Relaxed surfaces of In3ScO6 (R3)

Miller indices refer to the conventional cell with roughly a = 5.4 Å, c = 14.5 Å. A slab's termination, or an adsorbate's site, needn't be the most stable one. Unless it was free, the lattice is the bulk crystal's, which may come from another functional.

A (0001) slab (9 In, 18 O and 3 Sc atoms), relaxed in r2SCAN with the first 10 atoms held:
30
Lattice="5.4594 0 0 -2.7297 4.728 0 0 0 28.7323" pbc="T T F"
In 0 3.152 12.291
O 0.786 1.397 13.193
O -1.913 3.349 13.193
O 1.127 4.711 13.193
In 2.73 1.576 14.032
Sc 0 0 14.693
O 1.86 0.174 15.59
O 4.378 1.524 15.59
O 1.95 3.03 15.59
In 0 3.152 16.441
In 0 0 8.132
O 3.49 0.126 8.315
O 1.094 1.643 8.315
O 3.605 2.959 8.315
In 0 3.152 9.255
Sc 2.73 1.576 9.657
O -0.877 1.714 10.717
O 1.684 3.111 10.717
O -0.807 4.63 10.717
In 0 0 11.637
In 2.73 1.576 17.111
O 0.832 1.74 18.044
O -1.639 3.137 18.044
O 0.807 4.579 18.044
In 0 0 19.061
Sc 0 3.152 19.5
O -0.752 1.525 20.427
O 1.785 3.314 20.427
O -1.032 4.617 20.427
In 2.73 1.576 20.579

A (01-12) slab (9 In, 18 O and 3 Sc atoms), relaxed in r2SCAN with the first 10 atoms held:
30
Lattice="5.4594 0 0 0 5.7766 0 0 0 25.2173" pbc="T T F"
O 4.68 0.144 11.412
O 3.516 3.021 11.473
In 2.73 0.924 11.774
In 0 3.821 11.78
O 1.127 2.249 12.658
O 1.649 5.099 12.674
In 0 0.643 13.472
Sc 2.73 3.515 13.462
O 3.546 1.506 13.799
O 4.59 4.362 13.805
O 1.947 2.626 7.502
O 0.802 5.514 7.547
In 2.619 0.664 7.882
In 0.128 3.542 7.877
O 4.393 1.92 8.603
O 3.857 4.843 8.575
Sc 0.002 0.322 9.465
In 2.764 3.236 9.484
O 1.847 1.163 9.877
O 0.832 4.09 9.875
O 1.931 3.369 15.318
O 0.791 0.484 15.409
In 2.773 1.241 15.779
In 5.433 4.11 15.778
O 4.365 2.521 16.719
O 3.855 5.431 16.714
Sc 0.18 0.885 17.341
In 2.632 3.806 17.35
O 1.825 1.889 17.696
O 0.866 4.802 17.712

A (10-14) slab (12 In, 24 O and 4 Sc atoms), relaxed in r2SCAN with the first 18 atoms held:
40
Lattice="5.4594 0 0 0 7.9482 0 0 0 26.3788" pbc="T T F"
O 0.817 4.61 11.12
O 4.59 0.64 11.152
In 0 2.547 11.542
In 0 6.527 11.534
Sc 2.73 0.232 11.969
In 2.73 4.217 11.954
O 1.95 2.125 12.292
O 3.516 6.158 12.308
O 4.378 3.319 13.209
O 1.127 7.28 13.17
O 3.546 0.412 13.999
O 1.86 4.39 14.031
In 2.73 2.329 14.413
In 2.73 6.297 14.422
In 0 0.019 14.834
Sc 0 3.981 14.849
O 0.786 1.96 15.188
O 4.68 5.875 15.172
O 4.4 3.63 7.578
O 3.437 0.677 8.236
O 1.856 4.927 8.32
In 2.822 2.841 8.528
In 2.776 6.662 8.769
Sc 0.015 4.375 8.965
In 5.33 0.543 9.131
O 0.911 2.34 9.317
O 4.766 6.374 9.347
O 3.884 3.478 10.34
O 1.612 7.551 10.315
O 1.628 7.101 16.046
O 3.878 3.053 16.072
O 4.506 0.245 16.947
O 0.674 4.134 16.992
In 0.108 1.993 17.227
In 5.365 6.136 17.377
In 2.65 3.829 17.596
Sc 2.527 7.634 17.83
O 3.441 5.648 18.021
O 2.018 1.864 18.084
O 1.036 7.028 18.8

A (10-17) slab (18 In, 36 O and 6 Sc atoms), relaxed in r2SCAN with the first 24 atoms held:
60
Lattice="5.4594 0 0 -2.7297 12.0473 0 0 0 27.2135" pbc="T T F"
O 3.516 5.37 11.596
In 0 1.68 11.715
In 2.73 3.401 11.716
O 1.86 11.783 11.792
O 1.127 6.665 12.164
O 1.95 1.45 12.544
O 3.546 7.912 12.712
In 2.73 9.873 12.656
Sc 0 11.582 12.684
O 4.378 2.829 13.149
O 0.786 9.7 13.496
In 2.73 6.01 13.615
In 0 7.73 13.616
O 1.86 4.065 13.692
O -1.603 10.995 14.064
O -0.779 5.779 14.444
O 3.546 0.195 14.611
In 2.73 2.155 14.555
Sc 0 3.864 14.583
O 1.649 7.158 15.049
O 0.786 1.982 15.396
In 0 0.012 15.516
In 0 10.339 15.515
O -0.869 8.394 15.592
O 4.365 1.51 7.635
O 1.757 2.913 7.953
In 2.631 4.585 8.574
In 2.745 1.091 8.732
Sc -0.095 2.687 8.749
O -0.835 4.633 8.755
O 0.648 11.019 8.94
O 1.734 6.194 9.375
O 0.869 0.868 9.677
In 2.533 11.179 9.848
O -0.9 7.535 9.935
In 0.01 9.321 9.986
O 3.83 2.22 10.324
In -0.003 5.585 10.534
O 2.022 9.184 10.573
O 0.859 3.573 10.759
Sc 2.752 7.22 10.798
O -1.131 10.549 11.257
O 3.904 3.27 15.973
In -0.031 6.503 16.402
O 1.891 10.11 16.443
O 0.731 4.52 16.614
Sc 2.715 8.14 16.691
O -1.049 11.571 16.913
In 2.717 4.408 17.262
O 3.539 6.245 17.296
In 0.184 2.532 17.373
O 4.554 0.808 17.474
O 1.044 7.568 17.861
O 2.093 2.674 18.238
O -1.94 9.057 18.43
Sc 2.61 0.572 18.487
In 2.75 11.042 18.462
In 0.05 9.116 18.643
O 0.829 10.845 19.248
O 1.093 0.306 19.566
